Relaxed structures from a DFT study of C on O's site next to C on O's site in Ga2O3 (C2/m)

They can include metastable forms and reference structures, such as a clean host or a free molecule. Learned potentials proposed many of the starting structures, and made any amorphous part.

A periodic cell (C2Ga68O100, charge +2), relaxed in HSE06:
170
Lattice="-3.3664 -4.563 -11.2802 -1.3865 -12.168 5.6401 -10.8923 6.084 -5.6401" pbc="T T T"
Ga -13.57 1.53 -15.267
Ga -13.575 -1.51 -15.244
O -13.1 -4.556 -13.481
O -13.115 -1.522 -13.473
O -13.109 1.517 -13.494
Ga -10.205 -3.031 -12.939
Ga -10.211 0 -12.938
O -9.223 -4.555 -12.657
O -9.218 -1.515 -12.649
Ga -13.45 -6.07 -12.312
Ga -13.417 -3.048 -12.312
Ga -13.42 0.004 -12.321
O -5.39 -4.521 -11.731
O -11.535 -6.072 -11.629
O -11.533 -3.053 -11.625
O -11.548 -0.011 -11.636
O -7.451 -6.031 -11.137
O -13.6 -7.597 -10.921
O -13.596 -4.567 -10.912
O -7.46 -3.035 -10.938
O -13.599 -1.532 -10.91
Ga -5.532 -5.943 -10.418
Ga -5.569 -2.981 -10.266
Ga -11.708 -10.649 -10.232
Ga -11.73 -7.613 -10.241
Ga -11.706 -4.574 -10.228
Ga -11.695 -1.534 -10.23
Ga -11.718 1.508 -10.232
O -9.81 -7.63 -9.933
Ga -8.803 -6.127 -9.877
O -3.699 -6.081 -9.887
O -9.78 -1.549 -9.887
O -9.818 1.493 -9.889
O -9.75 -4.603 -9.832
Ga -8.802 -9.139 -9.583
Ga -8.765 -3.054 -9.604
Ga -8.809 -0.015 -9.618
O -12.058 -12.157 -9.068
O -12.042 -9.127 -9.08
O -12.039 -6.09 -9.077
O -5.904 -4.516 -9.149
O -12.025 -3.062 -9.072
O -5.927 -1.504 -9.074
O -12.055 -0.019 -9.075
O -12.026 3.04 -9.078
C -6.266 -7.53 -8.88
C -7.281 -6.828 -8.751
O -8.339 -12.194 -7.851
O -8.416 -9.161 -7.772
O -8.348 -3.049 -7.807
O -8.352 0.025 -7.841
Ga -5.46 -4.566 -7.363
Ga -5.454 -13.683 -7.306
Ga -5.475 -10.651 -7.297
Ga -11.582 -9.134 -7.311
Ga -11.583 -6.089 -7.312
Ga -11.571 -3.051 -7.304
Ga -5.456 -1.525 -7.303
Ga -11.583 -0.013 -7.31
Ga -11.585 3.043 -7.301
O -10.548 -7.596 -7.064
Ga -5.396 -7.619 -7.071
O -10.535 -4.587 -7.055
O -4.469 -12.161 -7.022
O -10.608 -10.655 -6.988
O -4.451 -9.151 -6.976
O -4.456 -6.071 -6.994
O -4.477 -3.055 -7.026
O -10.59 -1.529 -6.998
O -10.621 1.517 -6.982
O -10.608 4.568 -7.003
Ga -8.697 -13.706 -6.691
Ga -8.697 -10.728 -6.669
Ga -2.546 -3.042 -6.71
Ga -8.679 -1.464 -6.692
Ga -8.701 1.534 -6.657
Ga -8.743 -4.388 -6.482
Ga -8.771 -7.814 -6.445
O -6.854 -4.652 -6.097
O -6.797 -13.682 -6.012
O -6.808 -10.642 -5.985
O -12.922 -9.121 -6.017
O -12.917 -6.085 -6.03
O -6.807 -1.528 -5.999
O -6.807 1.526 -5.987
O -6.853 -7.632 -5.92
O -8.88 -6.102 -5.388
O -8.851 -12.177 -5.273
O -2.7 -4.559 -5.282
O -2.698 -1.527 -5.317
O -8.867 0.019 -5.267
O -8.869 3.051 -5.254
O -8.875 -9.194 -5.164
O -8.853 -2.995 -5.202
Ga -6.955 -12.159 -4.585
Ga -13.097 -7.617 -4.621
Ga -6.943 -6.094 -4.581
Ga -6.945 -2.992 -4.554
Ga -6.967 0.032 -4.586
Ga -6.972 3.054 -4.577
Ga -6.954 -9.152 -4.498
O -5.045 -15.202 -4.294
O -5.046 -12.164 -4.278
O -5.042 -9.114 -4.262
O -11.167 -7.613 -4.31
O -5.037 -6.099 -4.284
O -11.155 -4.552 -4.316
O -5.05 -3.054 -4.304
O -11.202 -1.496 -4.266
O -5.053 0.006 -4.284
O -11.235 1.546 -4.228
Ga -4.059 -1.519 -4.056
Ga -4.058 -13.684 -3.993
Ga -4.057 -10.646 -3.987
Ga -4.028 -7.609 -3.956
Ga -10.209 -6.086 -3.989
Ga -4.052 -4.571 -4.002
Ga -10.213 0.023 -3.968
Ga -10.259 -9.155 -3.907
Ga -10.238 -3.011 -3.927
O -7.296 -4.561 -3.471
O -7.293 -10.664 -3.399
O -7.328 -7.59 -3.407
O -7.304 -1.491 -3.435
O -7.311 1.536 -3.426
O -3.554 -1.527 -2.305
O -3.594 -13.694 -2.225
O -3.594 -10.646 -2.217
O -9.757 -9.12 -2.164
O -3.587 -7.604 -2.19
O -9.743 -6.081 -2.223
O -3.595 -4.568 -2.22
O -9.718 -3.024 -2.186
O -3.595 1.538 -2.248
Ga -6.85 -4.56 -1.672
Ga -6.855 -1.505 -1.669
Ga -6.834 -10.656 -1.624
Ga -6.846 -7.603 -1.635
O -5.847 -12.18 -1.361
O -5.851 -9.124 -1.374
O -5.857 -6.076 -1.382
O -11.969 -4.546 -1.401
O -5.858 -3.033 -1.406
Ga -3.931 0.014 -1.17
Ga -3.926 -12.172 -1.076
Ga -3.933 -9.135 -1.053
Ga -3.934 -3.028 -1.14
Ga -10.078 -7.59 -1.027
Ga -3.955 -6.088 -1.047
Ga -10.069 -4.557 -1.046
O -2.024 -9.14 -0.375
O -2.046 -6.087 -0.376
O -8.188 -4.568 -0.375
O -8.194 -7.597 -0.35
O -2.043 -3.025 -0.327
O -4.089 -10.65 0.342
O -4.093 -7.611 0.362
O -10.246 -6.081 0.358
O -4.099 -4.562 0.366
Ga -2.199 -10.646 1.017
Ga -2.206 -4.633 0.968
Ga -2.22 -7.619 1.05
O -6.441 -9.121 1.356
O -6.423 -6.087 1.379
Ga -5.447 -10.639 1.618
Ga -5.443 -7.613 1.656
O -2.509 -12.169 2.161
O -2.527 -9.138 2.194
O -2.566 -6.077 2.203
Ga -2.042 -12.151 3.922

A periodic cell (C2Ga68O100, charge +1, net moment 1 μB), relaxed in HSE06:
170
Lattice="-3.3664 -4.563 -11.2802 -1.3865 -12.168 5.6401 -10.8923 6.084 -5.6401" pbc="T T T"
Ga -13.581 -1.495 -15.25
Ga -13.588 1.527 -15.259
O -13.112 -4.548 -13.487
O -13.112 -1.512 -13.481
O -13.102 1.529 -13.49
Ga -10.21 -3.041 -12.944
Ga -10.213 -0.008 -12.942
O -9.222 -4.561 -12.68
O -9.223 -1.525 -12.651
Ga -13.454 -6.069 -12.32
Ga -13.434 -3.034 -12.322
Ga -13.418 0.016 -12.32
O -5.41 -4.554 -11.669
O -11.552 -6.074 -11.649
O -11.548 -3.043 -11.642
O -11.549 -0.008 -11.64
O -7.492 -6.042 -11.091
O -13.605 -7.597 -10.921
O -13.605 -4.562 -10.919
O -7.468 -3.029 -10.93
O -13.602 -1.531 -10.912
Ga -5.624 -5.982 -10.261
Ga -5.564 -2.975 -10.257
Ga -11.725 -10.654 -10.226
Ga -11.735 -7.621 -10.241
Ga -11.719 -4.572 -10.239
Ga -11.699 -1.536 -10.241
Ga -11.701 1.523 -10.234
O -9.828 -7.649 -9.98
O -3.721 -6.079 -9.862
O -9.796 -4.573 -9.906
O -9.786 -1.542 -9.89
O -9.798 1.512 -9.895
Ga -8.841 -6.114 -9.8
Ga -8.81 -9.142 -9.598
Ga -8.784 -3.061 -9.608
Ga -8.809 -0.01 -9.623
O -12.065 -12.171 -9.07
O -12.052 -9.134 -9.071
O -12.041 -6.093 -9.08
O -5.891 -4.439 -9.098
O -12.041 -3.057 -9.074
O -5.918 -1.481 -9.073
O -12.044 -0.014 -9.09
O -12.029 3.04 -9.063
C -6.545 -7.044 -8.655
C -7.716 -6.646 -8.266
O -8.343 -12.209 -7.848
O -8.37 -9.25 -7.823
O -8.357 -3.067 -7.814
O -8.367 0.013 -7.842
Ga -5.452 -13.679 -7.298
Ga -5.477 -10.628 -7.313
Ga -11.566 -9.132 -7.302
Ga -11.572 -6.111 -7.31
Ga -5.451 -4.548 -7.323
Ga -11.571 -3.071 -7.308
Ga -5.445 -1.513 -7.304
Ga -11.56 -0.029 -7.338
Ga -11.597 3.041 -7.282
O -10.54 -7.61 -7.059
Ga -5.42 -7.576 -7.121
O -10.536 -4.599 -7.06
O -4.475 -12.148 -7.031
O -10.612 -10.667 -6.993
O -4.465 -9.116 -7.015
O -4.459 -3.031 -7.002
O -10.588 -1.547 -7.007
O -10.63 1.509 -6.972
O -10.62 4.561 -6.986
O -4.433 -6.04 -6.941
Ga -8.699 -13.712 -6.688
Ga -8.698 -10.714 -6.664
Ga -8.638 -7.707 -6.66
Ga -2.536 -3.036 -6.695
Ga -8.678 -1.488 -6.69
Ga -8.702 1.532 -6.674
Ga -8.72 -4.432 -6.499
O -6.796 -13.684 -6.007
O -6.794 -10.661 -5.99
O -12.914 -9.119 -6.005
O -12.909 -6.085 -6.017
O -6.82 -4.581 -6.031
O -6.803 -1.519 -6.007
O -6.81 1.524 -5.998
O -6.769 -7.647 -5.83
O -8.851 -12.173 -5.273
O -8.851 -9.136 -5.252
O -8.849 -6.063 -5.348
O -2.688 -4.547 -5.265
O -2.689 -1.518 -5.296
O -8.872 0.018 -5.27
O -8.878 3.042 -5.264
O -8.855 -3 -5.223
Ga -6.948 -12.146 -4.592
Ga -13.086 -7.613 -4.598
Ga -6.933 -3.022 -4.57
Ga -6.965 0.015 -4.592
Ga -6.975 3.044 -4.584
Ga -6.964 -9.126 -4.522
Ga -6.95 -6.104 -4.549
O -5.036 -15.19 -4.287
O -5.038 -12.164 -4.27
O -11.167 -7.604 -4.295
O -11.157 -4.552 -4.309
O -5.036 -3.05 -4.282
O -11.199 -1.495 -4.274
O -5.048 -0.001 -4.284
O -5.039 -9.129 -4.241
O -5.036 -6.087 -4.232
O -11.251 1.557 -4.22
Ga -4.048 -13.681 -3.979
Ga -4.051 -10.648 -3.977
Ga -10.203 -9.131 -3.968
Ga -4.042 -7.613 -3.969
Ga -10.19 -6.083 -3.998
Ga -4.038 -4.565 -3.982
Ga -4.048 -1.519 -4.025
Ga -10.216 0.029 -3.973
Ga -10.228 -3.013 -3.943
O -7.304 -10.646 -3.41
O -7.348 -7.593 -3.37
O -7.303 -4.562 -3.445
O -7.302 -1.51 -3.444
O -7.311 1.525 -3.435
O -3.547 -1.534 -2.271
O -3.582 -13.686 -2.211
O -3.584 -10.651 -2.206
O -9.767 -9.124 -2.19
O -3.593 -7.616 -2.197
O -9.758 -6.082 -2.218
O -3.592 -4.565 -2.195
O -9.743 -3.029 -2.191
O -3.591 1.52 -2.23
Ga -6.856 -4.561 -1.658
Ga -6.853 -1.513 -1.672
Ga -6.836 -10.648 -1.637
Ga -6.847 -7.607 -1.615
O -5.841 -12.165 -1.363
O -5.847 -9.126 -1.357
O -5.858 -6.076 -1.359
O -11.989 -4.555 -1.386
O -5.859 -3.04 -1.408
Ga -3.92 -12.171 -1.057
Ga -3.962 -6.105 -1.07
Ga -3.945 -3.023 -1.092
Ga -3.93 0 -1.119
Ga -3.929 -9.141 -1.048
Ga -10.087 -7.597 -1.043
Ga -10.086 -4.565 -1.047
O -2.023 -9.144 -0.371
O -2.04 -6.127 -0.418
O -8.207 -4.579 -0.376
O -8.205 -7.609 -0.345
O -2.045 -3.063 -0.293
O -4.085 -10.65 0.358
O -4.092 -7.607 0.366
O -10.259 -6.091 0.365
O -4.075 -4.545 0.391
Ga -2.174 -4.694 0.859
Ga -2.193 -10.658 1.034
Ga -2.217 -7.638 1.049
O -6.441 -9.13 1.362
O -6.435 -6.096 1.361
Ga -5.446 -10.646 1.637
Ga -5.449 -7.614 1.663
O -2.514 -12.17 2.189
O -2.527 -9.139 2.201
O -2.538 -6.059 2.174
Ga -2.079 -12.163 3.967

A periodic cell (C2Ga68O100, charge -1, net moment 1 μB), relaxed in HSE06:
170
Lattice="-3.3664 -4.563 -11.2802 -1.3865 -12.168 5.6401 -10.8923 6.084 -5.6401" pbc="T T T"
Ga -13.582 1.522 -15.283
O -13.17 -4.608 -13.516
O -13.11 -1.526 -13.493
O -13.17 1.555 -13.51
Ga -10.223 -3.015 -12.893
Ga -10.218 -0.022 -12.892
O -9.212 -4.568 -12.661
Ga -13.452 -3.07 -12.355
Ga -13.449 0.019 -12.351
Ga -13.463 -6.103 -12.325
C -9.28 -1.52 -11.976
O -11.564 -6.125 -11.653
O -5.373 -4.623 -11.65
O -11.657 -3.219 -11.714
O -11.653 0.179 -11.714
O -13.613 -7.627 -10.92
O -7.457 -6.125 -10.906
O -13.647 -4.619 -10.919
O -13.571 -1.515 -10.919
O -7.361 -3.22 -10.847
C -9.734 -1.521 -10.585
Ga -11.725 -4.572 -10.26
Ga -11.719 1.526 -10.257
Ga -11.71 -10.652 -10.218
Ga -11.713 -7.611 -10.242
Ga -5.559 -6.094 -10.241
Ga -5.565 -3.06 -10.21
Ga -11.7 -1.523 -10.246
O -9.798 -7.61 -9.906
O -3.643 -6.102 -9.926
O -9.807 -4.572 -9.9
O -9.801 1.527 -9.9
Ga -8.795 -3.02 -9.669
Ga -8.791 -0.026 -9.668
Ga -8.806 -9.125 -9.609
Ga -8.813 -6.081 -9.623
O -12.024 -12.173 -9.053
O -12.051 -9.127 -9.076
O -5.893 -7.615 -9.076
O -12.059 -6.092 -9.083
O -5.844 -4.596 -9.051
O -12.074 -3.058 -9.083
O -5.904 -1.516 -9.068
O -12.071 0.013 -9.083
O -12.051 3.045 -9.082
O -8.376 -3.037 -7.868
O -8.368 -0.005 -7.868
O -8.326 -12.151 -7.838
O -8.341 -9.117 -7.838
O -8.349 -6.083 -7.845
Ga -5.489 -13.71 -7.297
Ga -5.438 -10.653 -7.304
Ga -11.587 -9.129 -7.298
Ga -5.449 -7.607 -7.3
Ga -11.594 -6.085 -7.312
Ga -5.432 -4.564 -7.278
Ga -11.598 -3.05 -7.318
Ga -5.461 -1.508 -7.295
Ga -11.599 0.006 -7.319
Ga -11.59 3.035 -7.309
O -10.597 -1.521 -7.094
O -4.487 -12.197 -7.019
O -10.593 -10.637 -7.021
O -4.458 -9.125 -7.016
O -10.602 -7.6 -7.015
O -4.461 -6.093 -6.984
O -10.608 -4.565 -7.007
O -4.478 -3.023 -6.995
O -10.6 1.517 -7.011
O -10.584 4.545 -7.026
Ga -8.7 -13.686 -6.675
Ga -8.675 -10.637 -6.661
Ga -8.688 -7.599 -6.678
Ga -8.69 -4.557 -6.703
Ga -2.562 -3.031 -6.68
Ga -8.686 -1.52 -6.706
Ga -8.684 1.514 -6.703
O -6.829 -13.694 -6.001
O -6.754 -10.59 -6.002
O -12.943 -9.085 -6.015
O -6.787 -7.582 -6.001
O -12.939 -6.074 -6.013
O -6.798 -4.552 -6.004
O -6.808 -1.514 -6.005
O -6.795 1.521 -5.993
O -8.836 -9.084 -5.268
O -8.846 -6.073 -5.276
O -2.749 -4.503 -5.271
O -8.856 -3.038 -5.287
O -2.718 -1.501 -5.271
O -8.852 0 -5.288
O -8.839 3.036 -5.276
O -8.743 -11.99 -5.207
Ga -6.948 -12.139 -4.566
Ga -6.937 -9.107 -4.596
Ga -13.095 -7.609 -4.605
Ga -6.951 -6.074 -4.594
Ga -6.97 -3.032 -4.595
Ga -6.963 0.008 -4.578
Ga -6.961 3.041 -4.575
O -5.047 -15.2 -4.296
O -5.05 -12.169 -4.265
O -5.021 -9.096 -4.262
O -11.179 -7.608 -4.271
O -5.036 -6.073 -4.258
O -11.183 -4.574 -4.274
O -5.064 -3.024 -4.254
O -11.185 -1.543 -4.325
O -5.047 0.004 -4.27
O -11.179 1.515 -4.285
Ga -4.058 -13.686 -3.98
Ga -4.07 -10.64 -3.977
Ga -10.191 -9.135 -3.984
Ga -4.019 -7.584 -3.984
Ga -10.19 -6.092 -3.983
Ga -4.066 -4.54 -3.971
Ga -10.199 -3.054 -3.986
Ga -4.058 -1.513 -3.971
Ga -10.212 -0.019 -4.009
Ga -10.186 3.03 -3.985
O -7.23 -10.601 -3.405
O -7.284 -7.589 -3.429
O -7.299 -4.555 -3.435
O -7.313 -1.515 -3.434
O -7.279 1.527 -3.412
O -3.615 -13.678 -2.205
O -3.621 -10.641 -2.198
O -9.721 -9.131 -2.206
O -3.598 -7.595 -2.197
O -9.734 -6.091 -2.205
O -3.607 -4.555 -2.196
O -9.75 -3.058 -2.212
O -3.596 -1.524 -2.199
O -3.576 1.509 -2.197
Ga -6.835 -7.592 -1.654
Ga -6.843 -4.555 -1.658
Ga -6.843 -1.512 -1.657
Ga -6.822 -10.628 -1.631
O -5.855 -12.161 -1.356
O -5.85 -6.072 -1.366
O -11.998 -4.573 -1.382
O -5.855 -3.038 -1.369
O -5.849 -9.104 -1.316
Ga -3.942 -12.164 -1.04
Ga -3.932 -9.118 -1.043
Ga -10.064 -7.615 -1.046
Ga -3.937 -6.076 -1.041
Ga -10.082 -4.572 -1.046
Ga -3.939 -3.038 -1.036
Ga -3.928 -0.004 -1.024
O -2.045 -9.128 -0.373
O -8.178 -7.608 -0.353
O -2.041 -6.088 -0.372
O -8.188 -4.573 -0.365
O -2.037 -3.062 -0.369
O -4.101 -10.642 0.371
O -4.097 -7.603 0.372
O -10.236 -6.094 0.363
O -4.095 -4.572 0.373
Ga -2.205 -10.654 1.041
Ga -2.209 -7.613 1.042
Ga -2.2 -4.567 1.039
O -6.425 -6.082 1.367
O -6.436 -9.125 1.453
Ga -5.435 -10.653 1.679
Ga -5.435 -7.597 1.678
O -2.535 -12.176 2.196
O -2.543 -9.136 2.197
O -2.52 -6.09 2.198
Ga -2.076 -12.19 3.97

A periodic cell (C2Ga68O100, charge +2), relaxed in DD-r2SCAN (26.5% exact exchange):
170
Lattice="-3.3153 -4.5262 -11.2031 -1.3831 -12.0698 5.6015 -10.7797 6.0349 -5.6015" pbc="T T T"
Ga -13.408 1.516 -15.158
Ga -13.413 -1.498 -15.136
O -12.942 -4.522 -13.387
O -12.958 -1.511 -13.378
O -12.952 1.504 -13.399
Ga -10.091 -3.009 -12.849
Ga -10.097 -0.002 -12.848
O -9.112 -4.521 -12.571
O -9.107 -1.505 -12.563
Ga -13.298 -6.024 -12.225
Ga -13.265 -3.026 -12.225
Ga -13.268 0.004 -12.233
O -5.316 -4.484 -11.642
O -11.401 -6.025 -11.544
O -11.4 -3.03 -11.54
O -11.416 -0.013 -11.55
O -7.364 -5.982 -11.049
O -7.373 -3.014 -10.865
O -13.455 -7.537 -10.848
O -13.451 -4.532 -10.839
O -13.454 -1.521 -10.838
Ga -5.464 -5.896 -10.339
Ga -11.582 -10.565 -10.16
Ga -11.603 -7.554 -10.17
Ga -11.581 -4.537 -10.156
Ga -5.498 -2.958 -10.194
Ga -11.568 -1.522 -10.158
Ga -11.59 1.495 -10.159
O -9.702 -7.572 -9.859
Ga -8.707 -6.076 -9.804
O -3.647 -6.033 -9.813
O -9.647 -4.562 -9.764
O -9.673 -1.537 -9.815
O -9.71 1.479 -9.816
Ga -8.699 -9.071 -9.516
Ga -8.66 -3.029 -9.537
Ga -8.703 -0.017 -9.549
O -5.835 -4.477 -9.08
O -11.937 -12.062 -9.004
O -11.921 -9.055 -9.015
O -11.917 -6.043 -9.013
O -11.907 -3.037 -9.008
O -5.862 -1.494 -9.009
O -11.933 -0.02 -9.01
O -11.903 3.015 -9.012
C -6.198 -7.47 -8.816
C -7.197 -6.766 -8.657
O -8.238 -12.096 -7.795
O -8.248 -3.029 -7.753
O -8.252 0.022 -7.785
O -8.32 -9.093 -7.718
Ga -5.393 -13.574 -7.254
Ga -11.465 -9.062 -7.259
Ga -11.468 -6.042 -7.261
Ga -5.396 -4.527 -7.308
Ga -11.455 -3.029 -7.253
Ga -5.395 -1.512 -7.251
Ga -11.466 -0.015 -7.257
Ga -5.414 -10.568 -7.245
Ga -11.469 3.017 -7.247
O -4.411 -12.064 -6.974
Ga -5.329 -7.558 -7.01
O -10.435 -7.536 -7.016
O -10.424 -4.553 -7.008
O -4.417 -3.029 -6.975
O -10.476 -1.52 -6.951
O -10.493 4.528 -6.955
O -10.495 -10.571 -6.94
O -4.393 -9.08 -6.929
O -4.396 -6.021 -6.944
O -10.507 1.503 -6.934
Ga -2.506 -3.018 -6.658
Ga -8.601 -13.596 -6.644
Ga -8.603 -10.642 -6.619
Ga -8.584 -1.457 -6.642
Ga -8.605 1.519 -6.609
Ga -8.673 -7.751 -6.406
Ga -8.647 -4.359 -6.441
O -6.719 -13.572 -5.965
O -12.786 -9.049 -5.968
O -12.782 -6.037 -5.981
O -6.773 -4.613 -6.047
O -6.728 -1.518 -5.953
O -6.73 -10.558 -5.938
O -6.776 -7.574 -5.874
O -6.729 1.512 -5.94
O -8.786 -6.054 -5.353
O -2.665 -1.516 -5.278
O -8.76 -12.082 -5.237
O -2.666 -4.523 -5.245
O -8.762 -2.972 -5.172
O -8.775 0.016 -5.232
O -8.778 3.024 -5.22
O -8.785 -9.123 -5.133
Ga -6.883 -12.063 -4.551
Ga -12.966 -7.556 -4.585
Ga -6.894 0.028 -4.553
Ga -6.884 -9.081 -4.467
Ga -6.873 -6.047 -4.546
Ga -6.872 -2.973 -4.525
Ga -6.899 3.026 -4.545
O -4.989 -15.08 -4.259
O -11.055 -7.552 -4.275
O -11.042 -4.516 -4.282
O -4.996 -3.033 -4.267
O -4.992 -12.067 -4.243
O -4.989 -9.041 -4.228
O -4.984 -6.053 -4.25
O -11.089 -1.484 -4.231
O -4.999 0.003 -4.249
O -11.12 1.532 -4.194
Ga -4.006 -13.574 -3.962
Ga -4.006 -10.561 -3.957
Ga -10.097 -6.038 -3.961
Ga -4 -4.537 -3.97
Ga -4.008 -1.51 -4.02
Ga -10.149 -9.082 -3.879
Ga -3.976 -7.549 -3.924
Ga -10.127 -2.987 -3.899
Ga -10.102 0.022 -3.938
O -7.226 -10.58 -3.372
O -7.262 -7.531 -3.382
O -7.229 -4.526 -3.444
O -7.236 -1.484 -3.411
O -7.243 1.52 -3.4
O -3.51 -1.517 -2.28
O -3.545 -13.584 -2.206
O -3.547 -10.561 -2.199
O -3.539 -7.544 -2.172
O -9.639 -6.034 -2.206
O -3.548 -4.533 -2.201
O -9.613 -3.002 -2.17
O -3.548 1.524 -2.23
O -9.652 -9.049 -2.148
Ga -6.786 -4.525 -1.66
Ga -6.792 -1.495 -1.658
Ga -6.771 -10.571 -1.61
Ga -6.783 -7.544 -1.623
O -5.786 -12.082 -1.352
O -5.79 -9.051 -1.365
O -5.796 -6.029 -1.374
O -11.85 -4.51 -1.391
O -5.798 -3.01 -1.394
Ga -3.889 0.014 -1.154
Ga -3.885 -12.074 -1.063
Ga -3.893 -3.007 -1.122
Ga -3.891 -9.063 -1.042
Ga -9.979 -7.531 -1.018
Ga -3.912 -6.041 -1.036
Ga -9.97 -4.523 -1.037
O -2.001 -9.067 -0.366
O -2.023 -6.04 -0.366
O -8.107 -4.533 -0.366
O -8.113 -7.538 -0.342
O -2.021 -3.002 -0.317
O -4.052 -10.565 0.34
O -4.057 -7.551 0.359
O -10.152 -6.034 0.354
O -4.063 -4.525 0.364
Ga -2.179 -10.562 1.013
Ga -2.2 -7.558 1.044
Ga -2.185 -4.596 0.966
O -6.384 -9.051 1.351
O -6.368 -6.042 1.372
Ga -5.393 -10.556 1.611
Ga -5.389 -7.555 1.648
O -2.496 -12.072 2.151
O -2.514 -9.065 2.182
O -2.552 -6.029 2.191
Ga -2.033 -12.054 3.899

A periodic cell (C2Ga68O100, charge +1, net moment 1 μB), relaxed in DD-r2SCAN (26.5% exact exchange):
170
Lattice="-3.3153 -4.5262 -11.2031 -1.3831 -12.0698 5.6015 -10.7797 6.0349 -5.6015" pbc="T T T"
Ga -13.427 1.515 -15.154
Ga -13.42 -1.482 -15.144
O -12.954 -4.512 -13.394
O -12.956 -1.5 -13.387
O -12.947 1.515 -13.397
Ga -10.096 -3.016 -12.856
Ga -10.1 -0.008 -12.853
O -9.11 -4.524 -12.598
O -9.111 -1.512 -12.568
Ga -13.303 -6.021 -12.236
Ga -13.283 -3.011 -12.236
Ga -13.268 0.015 -12.233
O -11.419 -6.026 -11.566
O -5.335 -4.514 -11.587
O -11.417 -3.018 -11.558
O -11.417 -0.008 -11.554
O -7.404 -5.99 -11.015
O -13.46 -7.536 -10.851
O -7.38 -3.005 -10.861
O -13.459 -4.526 -10.847
O -13.457 -1.518 -10.84
Ga -11.598 -10.567 -10.156
Ga -11.608 -7.559 -10.173
Ga -5.552 -5.933 -10.195
Ga -11.593 -4.533 -10.169
Ga -5.493 -2.952 -10.189
Ga -11.573 -1.522 -10.169
Ga -11.574 1.51 -10.163
O -9.719 -7.585 -9.907
O -3.669 -6.03 -9.793
O -9.691 -4.532 -9.84
O -9.679 -1.528 -9.819
O -9.69 1.499 -9.823
Ga -8.74 -6.059 -9.735
Ga -8.704 -0.01 -9.555
Ga -8.708 -9.067 -9.53
Ga -8.679 -3.034 -9.543
O -11.944 -12.072 -9.007
O -11.929 -9.059 -9.009
O -11.92 -6.044 -9.018
O -5.821 -4.404 -9.036
O -11.922 -3.031 -9.011
O -5.854 -1.471 -9.01
O -11.924 -0.013 -9.025
O -11.907 3.016 -8.999
C -6.471 -7 -8.603
C -7.625 -6.579 -8.201
O -8.242 -12.108 -7.794
O -8.275 -9.175 -7.767
O -8.256 -3.043 -7.764
O -8.268 0.012 -7.787
Ga -5.417 -10.544 -7.26
Ga -11.449 -9.059 -7.251
Ga -11.456 -6.062 -7.262
Ga -5.388 -4.512 -7.274
Ga -11.454 -3.047 -7.258
Ga -5.385 -1.501 -7.254
Ga -11.445 -0.029 -7.284
Ga -5.392 -13.568 -7.249
Ga -11.481 3.017 -7.231
Ga -5.356 -7.52 -7.069
O -4.417 -12.05 -6.984
O -4.405 -9.047 -6.964
O -10.427 -7.549 -7.011
O -10.423 -4.564 -7.016
O -4.401 -3.006 -6.955
O -10.475 -1.535 -6.961
O -10.499 -10.581 -6.946
O -4.377 -5.994 -6.896
O -10.516 1.498 -6.925
O -10.505 4.525 -6.94
Ga -8.603 -13.599 -6.642
Ga -8.603 -10.627 -6.615
Ga -8.545 -7.646 -6.609
Ga -2.498 -3.012 -6.647
Ga -8.583 -1.479 -6.643
Ga -8.607 1.519 -6.627
Ga -8.623 -4.404 -6.464
O -6.719 -13.572 -5.963
O -12.779 -9.046 -5.96
O -12.774 -6.035 -5.972
O -6.741 -4.546 -5.988
O -6.725 -1.508 -5.962
O -6.733 1.511 -5.953
O -6.716 -10.574 -5.943
O -6.692 -7.588 -5.789
O -8.757 -6.019 -5.315
O -2.657 -1.505 -5.261
O -8.761 -12.076 -5.24
O -8.762 -9.065 -5.217
O -2.656 -4.51 -5.231
O -8.764 -2.978 -5.195
O -8.781 0.017 -5.236
O -8.787 3.018 -5.231
Ga -6.877 -12.049 -4.56
Ga -12.956 -7.551 -4.566
Ga -6.893 0.014 -4.561
Ga -6.903 3.02 -4.553
Ga -6.892 -9.055 -4.49
Ga -6.877 -6.055 -4.519
Ga -6.862 -2.999 -4.542
O -4.981 -15.067 -4.256
O -11.056 -7.542 -4.262
O -11.044 -4.515 -4.277
O -4.995 0 -4.251
O -4.985 -12.066 -4.236
O -4.986 -9.055 -4.206
O -4.982 -6.037 -4.2
O -4.984 -3.026 -4.248
O -11.086 -1.482 -4.242
O -11.138 1.546 -4.186
Ga -3.996 -13.57 -3.951
Ga -10.079 -6.034 -3.971
Ga -3.988 -4.528 -3.952
Ga -3.999 -1.507 -3.996
Ga -4 -10.562 -3.948
Ga -10.096 -9.058 -3.938
Ga -3.991 -7.551 -3.939
Ga -10.116 -2.988 -3.918
Ga -10.107 0.03 -3.944
O -7.237 -10.562 -3.384
O -7.236 -4.526 -3.422
O -7.235 -1.499 -3.421
O -7.244 1.513 -3.411
O -7.279 -7.532 -3.347
O -3.502 -1.52 -2.254
O -3.536 -13.576 -2.195
O -3.537 -10.565 -2.19
O -9.663 -9.051 -2.174
O -3.546 -7.554 -2.18
O -9.654 -6.033 -2.203
O -3.545 -4.527 -2.178
O -9.637 -3.005 -2.178
O -3.544 1.51 -2.216
Ga -6.79 -1.501 -1.662
Ga -6.772 -10.563 -1.625
Ga -6.782 -7.545 -1.605
Ga -6.793 -4.524 -1.648
O -5.78 -12.067 -1.355
O -5.797 -6.027 -1.352
O -11.87 -4.517 -1.379
O -5.799 -3.015 -1.4
O -5.786 -9.052 -1.35
Ga -3.919 -6.054 -1.059
Ga -3.904 -2.997 -1.082
Ga -3.89 0.003 -1.111
Ga -3.878 -12.072 -1.047
Ga -3.888 -9.067 -1.04
Ga -9.988 -7.536 -1.035
Ga -9.986 -4.528 -1.039
O -2 -9.069 -0.364
O -2.017 -6.074 -0.406
O -8.125 -4.542 -0.369
O -8.124 -7.547 -0.34
O -2.024 -3.034 -0.286
O -4.048 -10.564 0.352
O -4.056 -7.545 0.362
O -10.164 -6.041 0.359
O -4.04 -4.506 0.387
Ga -2.159 -4.649 0.864
Ga -2.174 -10.571 1.027
Ga -2.198 -7.573 1.042
O -6.384 -9.055 1.356
O -6.38 -6.046 1.355
Ga -5.392 -10.559 1.626
Ga -5.396 -7.551 1.653
O -2.501 -12.071 2.175
O -2.513 -9.064 2.186
O -2.525 -6.009 2.163
Ga -2.068 -12.064 3.939
